Relaxed structures from a DFT study of an adlayer of C6H6 on Si-terminated C49-TiSi2(021) (axes a < c < b)

They can include metastable forms and reference structures, such as a clean host or a free molecule. Learned potentials proposed many of the starting structures, and made any amorphous part.

A slab (C18H18Si84Ti42), relaxed in rev-vdW-DF2 with the first 70 atoms held:
162
Lattice="14.5656 0 0 -6.4782 13.0456 0 0 0 27.5" pbc="T T F"
Si 7.088 1.365 6
Si 4.082 3.228 6
Si 1.076 5.092 6
Si -1.93 6.956 6
Si 9.629 8.819 6
Si 6.623 10.683 6
Si 3.616 12.547 6
Si 0.186 0.299 6.371
Si 11.745 2.163 6.371
Si 8.739 4.027 6.371
Si 5.732 5.89 6.371
Si 2.726 7.754 6.371
Si -0.28 9.618 6.371
Si -3.286 11.481 6.371
Ti 4.557 0.638 7.026
Ti 1.551 2.502 7.026
Ti -1.455 4.365 7.026
Ti 10.104 6.229 7.026
Ti 7.098 8.092 7.026
Ti 4.091 9.956 7.026
Ti 1.085 11.82 7.026
Ti 9.312 1.595 7.299
Ti 6.306 3.459 7.299
Ti 3.3 5.322 7.299
Ti 0.293 7.186 7.299
Ti -2.713 9.05 7.299
Ti 8.846 10.913 7.299
Ti 5.84 12.777 7.299
Si 2.124 0.07 7.954
Si -0.882 1.933 7.954
Si 10.677 3.797 7.954
Si 7.671 5.661 7.954
Si 4.665 7.524 7.954
Si 1.658 9.388 7.954
Si -1.348 11.252 7.954
Si 6.78 0.868 8.325
Si 3.774 2.732 8.325
Si 0.768 4.595 8.325
Si -2.238 6.459 8.325
Si 9.321 8.323 8.325
Si 6.315 10.186 8.325
Si 3.309 12.05 8.325
Si 10.971 0.914 9.162
Si 7.964 2.778 9.162
Si 4.958 4.641 9.162
Si 1.952 6.505 9.162
Si -1.054 8.369 9.162
Si -4.061 10.232 9.162
Si 7.499 12.096 9.162
Si 1.062 1.712 9.533
Si 12.621 3.576 9.533
Si 9.615 5.44 9.533
Si 6.608 7.303 9.533
Si 3.602 9.167 9.533
Si 0.596 11.031 9.533
Si -2.41 12.894 9.533
Ti 8.439 0.187 10.188
Ti 5.433 2.051 10.188
Ti 2.427 3.915 10.188
Ti -0.579 5.778 10.188
Ti -3.586 7.642 10.188
Ti 7.974 9.506 10.188
Ti 4.967 11.369 10.188
Ti 13.194 1.145 10.46
Ti 10.188 3.008 10.46
Ti 7.182 4.872 10.46
Ti 4.176 6.736 10.46
Ti 1.169 8.599 10.46
Ti -1.837 10.463 10.46
Ti -4.843 12.326 10.46
Si 2.994 1.477 11.139
Si -0.009 3.339 11.14
Si 11.548 5.204 11.139
Si 8.542 7.066 11.142
Si 5.537 8.93 11.139
Si 2.529 10.794 11.139
Si -0.474 12.657 11.138
Si 10.634 0.371 11.522
Si 7.628 2.235 11.521
Si 4.622 4.099 11.522
Si 1.616 5.962 11.523
Si -1.39 7.827 11.522
Si -4.396 9.689 11.523
Si 7.163 11.553 11.523
Si 0.258 0.418 12.326
Si 11.819 2.281 12.319
Si 8.811 4.146 12.32
Si 5.808 6.009 12.315
Si 2.799 7.873 12.319
Si -0.204 9.739 12.311
Si -3.213 11.601 12.316
Si 4.968 1.3 12.806
Si 1.963 3.166 12.823
Si -1.044 5.029 12.811
Si 10.516 6.893 12.821
Si 7.511 8.756 12.821
Si 4.503 10.618 12.813
Si 1.498 12.484 12.822
Ti 9.353 1.662 13.335
Ti 6.346 3.524 13.342
Ti 3.342 5.39 13.34
Ti 0.335 7.255 13.342
Ti -2.668 9.118 13.341
Ti 8.89 10.978 13.344
Ti 5.877 12.844 13.343
Ti 2.502 0.676 13.61
Ti -0.51 2.542 13.612
Ti 11.053 4.404 13.605
Ti 8.046 6.263 13.613
Ti 5.041 8.128 13.605
Ti 2.033 9.992 13.61
Ti -0.971 11.855 13.606
Si 6.839 0.985 14.361
Si 3.856 2.834 14.364
Si 0.829 4.712 14.367
Si -2.163 6.564 14.368
Si 9.389 8.43 14.373
Si 6.378 10.293 14.371
Si 3.383 12.154 14.365
Si 0.121 0.198 14.643
Si 11.672 2.067 14.639
Si 8.682 3.917 14.643
Si 5.666 5.793 14.637
Si 2.67 7.649 14.64
Si -0.34 9.526 14.633
Si -3.34 11.383 14.636
H 2.748 3.688 17.505
H -2.832 7.751 17.463
H 1.897 12.742 17.495
C 8.825 0.681 17.639
H 6.929 1.717 17.648
H 5.224 3.902 17.626
C 3.206 4.67 17.643
H -0.354 7.904 17.615
C -2.355 8.718 17.637
C 10.213 0.807 17.726
C 8.015 1.815 17.718
C 4.595 4.792 17.709
H 1.316 5.71 17.685
C 2.402 5.807 17.741
C -0.963 8.806 17.717
H -4.222 9.801 17.693
H 4.368 12.965 17.66
C -3.134 9.87 17.762
C 10.793 2.069 17.885
C 8.595 3.079 17.873
H 7.962 3.967 17.94
C 5.182 6.052 17.868
H 6.269 6.149 17.919
C 2.989 7.067 17.898
C -0.35 10.047 17.925
H 11.878 2.166 17.96
C 9.984 3.206 17.956
C 4.379 7.191 17.962
H 2.359 7.956 17.98
H 0.739 10.117 17.98
C -2.521 11.109 17.968
C -1.13 11.198 18.05
H 10.437 4.193 18.067
H 4.836 8.176 18.07
H -3.131 12.01 18.064
H -0.653 12.167 18.204

A slab (C24H24Si84Ti42), relaxed in rev-vdW-DF2 with the first 70 atoms held:
174
Lattice="14.5656 0 0 -6.4782 13.0456 0 0 0 27.5" pbc="T T F"
Si 7.088 1.365 6
Si 4.082 3.228 6
Si 1.076 5.092 6
Si -1.93 6.956 6
Si 9.629 8.819 6
Si 6.623 10.683 6
Si 3.616 12.547 6
Si 0.186 0.299 6.371
Si 11.745 2.163 6.371
Si 8.739 4.027 6.371
Si 5.732 5.89 6.371
Si 2.726 7.754 6.371
Si -0.28 9.618 6.371
Si -3.286 11.481 6.371
Ti 4.557 0.638 7.026
Ti 1.551 2.502 7.026
Ti -1.455 4.365 7.026
Ti 10.104 6.229 7.026
Ti 7.098 8.092 7.026
Ti 4.091 9.956 7.026
Ti 1.085 11.82 7.026
Ti 9.312 1.595 7.299
Ti 6.306 3.459 7.299
Ti 3.3 5.322 7.299
Ti 0.293 7.186 7.299
Ti -2.713 9.05 7.299
Ti 8.846 10.913 7.299
Ti 5.84 12.777 7.299
Si 2.124 0.07 7.954
Si -0.882 1.933 7.954
Si 10.677 3.797 7.954
Si 7.671 5.661 7.954
Si 4.665 7.524 7.954
Si 1.658 9.388 7.954
Si -1.348 11.252 7.954
Si 6.78 0.868 8.325
Si 3.774 2.732 8.325
Si 0.768 4.595 8.325
Si -2.238 6.459 8.325
Si 9.321 8.323 8.325
Si 6.315 10.186 8.325
Si 3.309 12.05 8.325
Si 10.971 0.914 9.162
Si 7.964 2.778 9.162
Si 4.958 4.641 9.162
Si 1.952 6.505 9.162
Si -1.054 8.369 9.162
Si -4.061 10.232 9.162
Si 7.499 12.096 9.162
Si 1.062 1.712 9.533
Si 12.621 3.576 9.533
Si 9.615 5.44 9.533
Si 6.608 7.303 9.533
Si 3.602 9.167 9.533
Si 0.596 11.031 9.533
Si -2.41 12.894 9.533
Ti 8.439 0.187 10.188
Ti 5.433 2.051 10.188
Ti 2.427 3.915 10.188
Ti -0.579 5.778 10.188
Ti -3.586 7.642 10.188
Ti 7.974 9.506 10.188
Ti 4.967 11.369 10.188
Ti 13.194 1.145 10.46
Ti 10.188 3.008 10.46
Ti 7.182 4.872 10.46
Ti 4.176 6.736 10.46
Ti 1.169 8.599 10.46
Ti -1.837 10.463 10.46
Ti -4.843 12.326 10.46
Si 2.996 1.475 11.142
Si -0.011 3.339 11.139
Si 11.548 5.203 11.141
Si 8.545 7.067 11.138
Si 5.534 8.931 11.138
Si 2.532 10.793 11.139
Si -0.479 12.659 11.138
Si 10.633 0.371 11.522
Si 7.627 2.236 11.522
Si 4.622 4.099 11.524
Si 1.617 5.961 11.523
Si -1.392 7.825 11.522
Si -4.398 9.688 11.521
Si 7.161 11.554 11.521
Si 0.26 0.417 12.322
Si 11.817 2.281 12.321
Si 8.814 4.147 12.316
Si 5.807 6.011 12.316
Si 2.802 7.873 12.316
Si -0.208 9.736 12.324
Si -3.216 11.601 12.319
Si 4.968 1.304 12.824
Si 1.961 3.167 12.818
Si -1.044 5.028 12.815
Si 10.519 6.889 12.822
Si 7.504 8.754 12.802
Si 4.505 10.619 12.824
Si 1.492 12.483 12.805
Ti 9.351 1.661 13.342
Ti 6.349 3.529 13.341
Ti 3.344 5.391 13.345
Ti 0.335 7.253 13.34
Ti -2.675 9.117 13.337
Ti 8.884 10.978 13.339
Ti 5.879 12.844 13.335
Ti 2.498 0.673 13.614
Ti -0.507 2.541 13.607
Ti 11.053 4.399 13.613
Ti 8.048 6.267 13.607
Ti 5.042 8.129 13.612
Ti 2.034 9.994 13.607
Ti -0.975 11.861 13.606
Si 6.858 0.971 14.367
Si 3.835 2.846 14.371
Si 0.834 4.707 14.372
Si -2.163 6.565 14.372
Si 9.379 8.44 14.351
Si 6.397 10.289 14.364
Si 3.364 12.167 14.359
Si 0.113 0.198 14.643
Si 11.688 2.053 14.644
Si 8.675 3.934 14.639
Si 5.681 5.792 14.638
Si 2.671 7.66 14.637
Si -0.353 9.523 14.642
Si -3.347 11.373 14.642
H 0.492 7.562 16.869
H 5.672 2.195 17.367
H 4.392 4.326 17.523
H 8.846 9.019 17.517
H 1.794 9.573 17.549
H 4.673 10.853 17.493
C 6.194 3.133 17.571
H 10.37 7.051 17.578
C 1.283 7.473 17.618
C 5.131 11.833 17.647
H 3.247 12.888 17.622
H 8.141 2.205 17.66
C 7.581 3.14 17.731
C 5.477 4.328 17.655
C -3.793 8.058 17.706
C 9.919 9.163 17.663
H 7.14 11.047 17.705
C 4.332 12.976 17.71
C -4.124 10.453 17.789
H -4.789 11.319 17.752
C 6.518 11.944 17.757
C 13.588 0.154 17.921
C 11.402 1.188 17.868
H 10.779 2.084 17.918
H 1.001 5.346 17.867
C 6.147 5.532 17.899
H -1.757 7.376 17.926
C -2.421 8.242 17.887
H 0.107 0.244 18.013
C 12.791 1.3 17.973
C 8.251 4.344 17.978
H 5.581 6.464 17.965
C 2.008 8.603 18.007
C -1.898 9.53 18.019
C -2.749 10.637 17.966
H 13.253 2.283 18.086
H 9.337 4.35 18.103
C 7.534 5.539 18.062
H -2.341 11.645 18.06
C 1.564 6.227 18.184
H -0.826 9.671 18.171
H 8.055 6.479 18.251
C 3.013 8.488 18.97
C 2.57 6.114 19.146
H 3.578 9.369 19.281
C 3.292 7.243 19.539
H 2.792 5.143 19.593
H 4.076 7.152 20.294

A slab (C24H24Si84Ti42), relaxed in rev-vdW-DF2 with the first 70 atoms held:
174
Lattice="14.5656 0 0 -6.4782 13.0456 0 0 0 27.5" pbc="T T F"
Si 7.088 1.365 6
Si 4.082 3.228 6
Si 1.076 5.092 6
Si -1.93 6.956 6
Si 9.629 8.819 6
Si 6.623 10.683 6
Si 3.616 12.547 6
Si 0.186 0.299 6.371
Si 11.745 2.163 6.371
Si 8.739 4.027 6.371
Si 5.732 5.89 6.371
Si 2.726 7.754 6.371
Si -0.28 9.618 6.371
Si -3.286 11.481 6.371
Ti 4.557 0.638 7.026
Ti 1.551 2.502 7.026
Ti -1.455 4.365 7.026
Ti 10.104 6.229 7.026
Ti 7.098 8.092 7.026
Ti 4.091 9.956 7.026
Ti 1.085 11.82 7.026
Ti 9.312 1.595 7.299
Ti 6.306 3.459 7.299
Ti 3.3 5.322 7.299
Ti 0.293 7.186 7.299
Ti -2.713 9.05 7.299
Ti 8.846 10.913 7.299
Ti 5.84 12.777 7.299
Si 2.124 0.07 7.954
Si -0.882 1.933 7.954
Si 10.677 3.797 7.954
Si 7.671 5.661 7.954
Si 4.665 7.524 7.954
Si 1.658 9.388 7.954
Si -1.348 11.252 7.954
Si 6.78 0.868 8.325
Si 3.774 2.732 8.325
Si 0.768 4.595 8.325
Si -2.238 6.459 8.325
Si 9.321 8.323 8.325
Si 6.315 10.186 8.325
Si 3.309 12.05 8.325
Si 10.971 0.914 9.162
Si 7.964 2.778 9.162
Si 4.958 4.641 9.162
Si 1.952 6.505 9.162
Si -1.054 8.369 9.162
Si -4.061 10.232 9.162
Si 7.499 12.096 9.162
Si 1.062 1.712 9.533
Si 12.621 3.576 9.533
Si 9.615 5.44 9.533
Si 6.608 7.303 9.533
Si 3.602 9.167 9.533
Si 0.596 11.031 9.533
Si -2.41 12.894 9.533
Ti 8.439 0.187 10.188
Ti 5.433 2.051 10.188
Ti 2.427 3.915 10.188
Ti -0.579 5.778 10.188
Ti -3.586 7.642 10.188
Ti 7.974 9.506 10.188
Ti 4.967 11.369 10.188
Ti 13.194 1.145 10.46
Ti 10.188 3.008 10.46
Ti 7.182 4.872 10.46
Ti 4.176 6.736 10.46
Ti 1.169 8.599 10.46
Ti -1.837 10.463 10.46
Ti -4.843 12.326 10.46
Si 2.998 1.474 11.138
Si -0.016 3.34 11.139
Si 11.551 5.2 11.141
Si 8.543 7.069 11.139
Si 5.535 8.931 11.139
Si 2.529 10.794 11.138
Si -0.476 12.657 11.14
Si 10.633 0.369 11.52
Si 7.627 2.233 11.522
Si 4.62 4.097 11.522
Si 1.613 5.961 11.521
Si -1.389 7.824 11.522
Si -4.398 9.685 11.524
Si 7.16 11.55 11.522
Si 0.256 0.413 12.326
Si 11.818 2.28 12.311
Si 8.81 4.142 12.326
Si 5.803 6.005 12.328
Si 2.799 7.872 12.311
Si -0.207 9.737 12.314
Si -3.213 11.598 12.322
Si 4.97 1.297 12.823
Si 1.951 3.162 12.799
Si -1.044 5.03 12.829
Si 10.52 6.885 12.812
Si 7.498 8.754 12.814
Si 4.496 10.619 12.814
Si 1.498 12.48 12.816
Ti 9.352 1.658 13.337
Ti 6.343 3.521 13.34
Ti 3.334 5.385 13.341
Ti 0.337 7.253 13.339
Ti -2.67 9.111 13.34
Ti 8.885 10.971 13.342
Ti 5.878 12.84 13.337
Ti 2.497 0.676 13.608
Ti -0.514 2.537 13.612
Ti 11.053 4.396 13.612
Ti 8.048 6.267 13.606
Ti 5.033 8.127 13.609
Ti 2.032 9.988 13.606
Ti -0.97 11.854 13.612
Si 3.821 2.85 14.346
Si 9.392 8.434 14.338
Si 6.858 0.968 14.369
Si 0.849 4.695 14.369
Si -2.176 6.569 14.376
Si 6.365 10.295 14.365
Si 3.375 12.157 14.376
Si 0.117 0.192 14.643
Si 11.682 2.059 14.63
Si 8.667 3.92 14.645
Si 2.663 7.659 14.632
Si -0.335 9.515 14.634
Si -3.349 11.38 14.639
Si 5.67 5.781 14.651
H 4.775 1.704 17.181
H -0.028 5.979 17.33
H 3.547 3.843 17.447
H 9.774 1.683 17.544
H 6.776 8.124 17.53
C 5.275 2.565 17.63
H 2.442 6.066 17.564
H 8.696 6.552 17.631
C 0.464 6.928 17.555
H -1.376 8.058 17.58
H 11.648 0.051 17.665
C 10.796 2.037 17.694
H 10.237 4.126 17.728
C 1.854 6.979 17.677
C 8.867 7.627 17.723
C -0.29 8.095 17.689
C 7.789 8.511 17.665
C 8.011 9.887 17.739
H 7.169 10.58 17.677
C 11.85 1.12 17.761
C 11.056 3.407 17.801
C 4.586 3.771 17.779
H 7.139 1.522 17.922
C 13.161 1.574 17.93
H -3.559 7.419 17.896
C 10.167 8.118 17.863
C 2.49 8.199 17.931
C 0.346 9.314 17.944
C -4.175 9.494 17.939
C 9.312 10.379 17.874
H -5.079 11.456 17.923
H 13.985 0.859 17.974
C 6.604 2.466 18.043
C -1.147 2.943 18.027
C 12.365 3.857 17.966
H -2.002 4.929 18.036
H 3.579 8.242 18.013
H -3.159 9.881 18.043
H -0.243 10.228 18.042
H -0.121 3.297 18.142
C 1.737 9.367 18.062
H 2.234 10.321 18.243
C 5.226 4.877 18.342
H 4.687 5.818 18.469
C 7.242 3.569 18.614
C 6.553 4.775 18.765
H 8.274 3.485 18.96
H 7.048 5.633 19.223

A slab (C24H24Si84Ti42), relaxed in rev-vdW-DF2 with the first 70 atoms held:
174
Lattice="14.5656 0 0 -6.4782 13.0456 0 0 0 27.5" pbc="T T F"
Si 7.088 1.365 6
Si 4.082 3.228 6
Si 1.076 5.092 6
Si -1.93 6.956 6
Si 9.629 8.819 6
Si 6.623 10.683 6
Si 3.616 12.547 6
Si 0.186 0.299 6.371
Si 11.745 2.163 6.371
Si 8.739 4.027 6.371
Si 5.732 5.89 6.371
Si 2.726 7.754 6.371
Si -0.28 9.618 6.371
Si -3.286 11.481 6.371
Ti 4.557 0.638 7.026
Ti 1.551 2.502 7.026
Ti -1.455 4.365 7.026
Ti 10.104 6.229 7.026
Ti 7.098 8.092 7.026
Ti 4.091 9.956 7.026
Ti 1.085 11.82 7.026
Ti 9.312 1.595 7.299
Ti 6.306 3.459 7.299
Ti 3.3 5.322 7.299
Ti 0.293 7.186 7.299
Ti -2.713 9.05 7.299
Ti 8.846 10.913 7.299
Ti 5.84 12.777 7.299
Si 2.124 0.07 7.954
Si -0.882 1.933 7.954
Si 10.677 3.797 7.954
Si 7.671 5.661 7.954
Si 4.665 7.524 7.954
Si 1.658 9.388 7.954
Si -1.348 11.252 7.954
Si 6.78 0.868 8.325
Si 3.774 2.732 8.325
Si 0.768 4.595 8.325
Si -2.238 6.459 8.325
Si 9.321 8.323 8.325
Si 6.315 10.186 8.325
Si 3.309 12.05 8.325
Si 10.971 0.914 9.162
Si 7.964 2.778 9.162
Si 4.958 4.641 9.162
Si 1.952 6.505 9.162
Si -1.054 8.369 9.162
Si -4.061 10.232 9.162
Si 7.499 12.096 9.162
Si 1.062 1.712 9.533
Si 12.621 3.576 9.533
Si 9.615 5.44 9.533
Si 6.608 7.303 9.533
Si 3.602 9.167 9.533
Si 0.596 11.031 9.533
Si -2.41 12.894 9.533
Ti 8.439 0.187 10.188
Ti 5.433 2.051 10.188
Ti 2.427 3.915 10.188
Ti -0.579 5.778 10.188
Ti -3.586 7.642 10.188
Ti 7.974 9.506 10.188
Ti 4.967 11.369 10.188
Ti 13.194 1.145 10.46
Ti 10.188 3.008 10.46
Ti 7.182 4.872 10.46
Ti 4.176 6.736 10.46
Ti 1.169 8.599 10.46
Ti -1.837 10.463 10.46
Ti -4.843 12.326 10.46
Si 2.997 1.475 11.141
Si -0.013 3.341 11.139
Si 11.551 5.201 11.139
Si 8.542 7.068 11.138
Si 5.535 8.93 11.14
Si 2.531 10.793 11.138
Si -0.478 12.658 11.14
Si 10.634 0.371 11.522
Si 7.628 2.235 11.522
Si 4.621 4.099 11.523
Si 1.615 5.963 11.523
Si -1.39 7.826 11.523
Si -4.396 9.688 11.524
Si 7.161 11.556 11.522
Si 0.259 0.418 12.325
Si 11.819 2.283 12.313
Si 8.814 4.144 12.322
Si 5.806 6.01 12.317
Si 2.802 7.874 12.314
Si -0.206 9.739 12.315
Si -3.212 11.6 12.321
Si 4.97 1.302 12.825
Si 1.958 3.167 12.809
Si -1.043 5.032 12.823
Si 10.52 6.886 12.807
Si 7.507 8.758 12.818
Si 4.504 10.62 12.821
Si 1.494 12.482 12.806
Ti 9.353 1.66 13.34
Ti 6.348 3.527 13.338
Ti 3.341 5.39 13.343
Ti 0.338 7.257 13.341
Ti -2.671 9.114 13.347
Ti 8.885 10.981 13.34
Ti 5.879 12.846 13.343
Ti 2.5 0.677 13.612
Ti -0.509 2.543 13.606
Ti 11.054 4.399 13.611
Ti 8.05 6.268 13.603
Ti 5.039 8.126 13.611
Ti 2.034 9.993 13.605
Ti -0.971 11.857 13.613
Si 6.861 0.972 14.368
Si 3.83 2.851 14.362
Si 0.842 4.703 14.371
Si -2.177 6.57 14.374
Si 9.402 8.423 14.354
Si 6.379 10.292 14.372
Si 3.365 12.165 14.36
Si 0.116 0.204 14.646
Si 11.687 2.062 14.636
Si 8.669 3.927 14.644
Si 5.681 5.784 14.639
Si 2.664 7.66 14.636
Si -0.334 9.52 14.636
Si -3.348 11.38 14.641
H 8.45 10.885 16.881
H 9.638 1.07 17.447
H 8.249 8.477 17.441
H 4.821 2.068 17.532
C 9.202 10.411 17.515
H 3.998 4.407 17.617
H 0.711 5.776 17.6
H -1.19 7.389 17.588
H 3.908 11.748 17.584
C 10.686 0.841 17.651
C 5.527 2.888 17.674
C 5.066 4.205 17.72
C 0.9 6.846 17.708
C -0.164 7.749 17.7
H -4.198 12.218 17.749
C 4.628 12.557 17.726
H 7.249 1.592 17.756
C 11.612 1.877 17.811
C 6.892 2.623 17.794
H 11.286 2.918 17.75
H 3.043 6.609 17.848
C 2.211 7.316 17.835
C 0.084 9.12 17.817
C 9.093 9.054 17.826
H -0.75 9.824 17.811
C 5.972 5.259 17.882
H 5.613 6.29 17.924
C 1.395 9.589 17.944
C 12.958 1.582 18.047
C 7.798 3.677 17.953
C 7.338 4.994 17.996
C 2.459 8.688 17.955
H 3.485 9.05 18.044
H 1.583 10.663 18.023
C -4.283 11.156 17.995
H 6.302 11.223 18.02
C 5.972 12.263 17.961
C 13.376 0.253 18.12
H 8.866 3.469 18.055
H 8.047 5.817 18.111
H -0.884 2.391 18.16
H 14.425 0.02 18.312
C 10.069 8.439 18.613
C -3.312 10.541 18.788
H 9.991 7.376 18.852
C -3.417 9.183 19.093
H -2.472 11.125 19.172
H -2.654 8.701 19.709

A slab (C24H24Si84Ti42), relaxed in rev-vdW-DF2 with the first 70 atoms held:
174
Lattice="14.5656 0 0 -6.4782 13.0456 0 0 0 27.5" pbc="T T F"
Si 7.088 1.365 6
Si 4.082 3.228 6
Si 1.076 5.092 6
Si -1.93 6.956 6
Si 9.629 8.819 6
Si 6.623 10.683 6
Si 3.616 12.547 6
Si 0.186 0.299 6.371
Si 11.745 2.163 6.371
Si 8.739 4.027 6.371
Si 5.732 5.89 6.371
Si 2.726 7.754 6.371
Si -0.28 9.618 6.371
Si -3.286 11.481 6.371
Ti 4.557 0.638 7.026
Ti 1.551 2.502 7.026
Ti -1.455 4.365 7.026
Ti 10.104 6.229 7.026
Ti 7.098 8.092 7.026
Ti 4.091 9.956 7.026
Ti 1.085 11.82 7.026
Ti 9.312 1.595 7.299
Ti 6.306 3.459 7.299
Ti 3.3 5.322 7.299
Ti 0.293 7.186 7.299
Ti -2.713 9.05 7.299
Ti 8.846 10.913 7.299
Ti 5.84 12.777 7.299
Si 2.124 0.07 7.954
Si -0.882 1.933 7.954
Si 10.677 3.797 7.954
Si 7.671 5.661 7.954
Si 4.665 7.524 7.954
Si 1.658 9.388 7.954
Si -1.348 11.252 7.954
Si 6.78 0.868 8.325
Si 3.774 2.732 8.325
Si 0.768 4.595 8.325
Si -2.238 6.459 8.325
Si 9.321 8.323 8.325
Si 6.315 10.186 8.325
Si 3.309 12.05 8.325
Si 10.971 0.914 9.162
Si 7.964 2.778 9.162
Si 4.958 4.641 9.162
Si 1.952 6.505 9.162
Si -1.054 8.369 9.162
Si -4.061 10.232 9.162
Si 7.499 12.096 9.162
Si 1.062 1.712 9.533
Si 12.621 3.576 9.533
Si 9.615 5.44 9.533
Si 6.608 7.303 9.533
Si 3.602 9.167 9.533
Si 0.596 11.031 9.533
Si -2.41 12.894 9.533
Ti 8.439 0.187 10.188
Ti 5.433 2.051 10.188
Ti 2.427 3.915 10.188
Ti -0.579 5.778 10.188
Ti -3.586 7.642 10.188
Ti 7.974 9.506 10.188
Ti 4.967 11.369 10.188
Ti 13.194 1.145 10.46
Ti 10.188 3.008 10.46
Ti 7.182 4.872 10.46
Ti 4.176 6.736 10.46
Ti 1.169 8.599 10.46
Ti -1.837 10.463 10.46
Ti -4.843 12.326 10.46
Si 2.997 1.474 11.139
Si -0.012 3.341 11.138
Si 11.55 5.202 11.139
Si 8.541 7.068 11.137
Si 5.536 8.93 11.142
Si 2.531 10.793 11.139
Si -0.478 12.659 11.14
Si 10.635 0.372 11.522
Si 7.628 2.235 11.522
Si 4.623 4.098 11.522
Si 1.616 5.961 11.521
Si -1.392 7.826 11.522
Si -4.397 9.688 11.523
Si 7.161 11.555 11.523
Si 0.259 0.418 12.323
Si 11.819 2.284 12.312
Si 8.813 4.145 12.32
Si 5.806 6.011 12.316
Si 2.801 7.871 12.322
Si -0.208 9.736 12.324
Si -3.211 11.6 12.318
Si 4.969 1.302 12.825
Si 1.962 3.161 12.803
Si -1.045 5.031 12.823
Si 10.513 6.888 12.805
Si 7.509 8.757 12.82
Si 4.505 10.62 12.822
Si 1.495 12.484 12.808
Ti 9.354 1.662 13.341
Ti 6.348 3.527 13.34
Ti 3.341 5.386 13.342
Ti 0.335 7.252 13.334
Ti -2.673 9.112 13.345
Ti 8.887 10.981 13.339
Ti 5.88 12.848 13.343
Ti 2.5 0.673 13.611
Ti -0.508 2.543 13.607
Ti 11.052 4.4 13.611
Ti 8.046 6.268 13.604
Ti 5.038 8.127 13.613
Ti 2.036 9.996 13.607
Ti -0.969 11.855 13.613
Si 6.858 0.974 14.368
Si 3.829 2.848 14.367
Si 0.849 4.699 14.358
Si -2.184 6.574 14.364
Si 9.398 8.424 14.364
Si 6.384 10.293 14.375
Si 3.368 12.165 14.362
Si 0.117 0.205 14.643
Si 11.689 2.066 14.635
Si 8.67 3.929 14.642
Si 5.677 5.787 14.637
Si 2.652 7.653 14.645
Si -0.337 9.506 14.645
Si -3.343 11.376 14.637
H 8.72 11.045 16.853
H 9.871 1.302 17.499
H 4.989 2.272 17.531
H -0.93 4.991 17.511
C -5.142 10.578 17.547
H 4.156 4.611 17.631
C -0.309 5.88 17.644
H -1.99 7.241 17.637
H 8.351 8.705 17.587
H 4.098 11.964 17.578
C 10.919 1.05 17.681
H 7.422 1.808 17.731
C 5.693 3.096 17.669
C 5.226 4.412 17.722
H 1.542 4.769 17.682
C 1.079 5.757 17.731
C -0.905 7.142 17.706
H -3.873 12.323 17.681
C 4.836 12.756 17.724
C 7.06 2.838 17.776
H 11.556 3.113 17.823
C -0.11 8.284 17.845
C 11.865 2.066 17.859
C 7.962 3.895 17.927
C 6.128 5.47 17.877
H 5.764 6.499 17.918
H 2.96 6.806 17.939
C 1.874 6.899 17.867
C 1.279 8.163 17.922
H -0.581 9.268 17.9
C 6.176 12.433 17.941
H 9.032 3.693 18.017
C 7.497 5.211 17.977
H 1.901 9.056 18.018
C 9.217 9.259 17.959
C -4.033 11.292 18.006
H 6.487 11.386 17.975
C 13.599 0.402 18.117
C 13.205 1.741 18.078
H 8.204 6.037 18.08
H -0.62 2.532 18.212
H 0.08 0.146 18.297
C 10.121 8.656 18.835
C -3.126 10.685 18.878
H 9.961 7.627 19.166
H -2.259 11.242 19.239
C -3.333 9.368 19.293
H -2.627 8.893 19.976
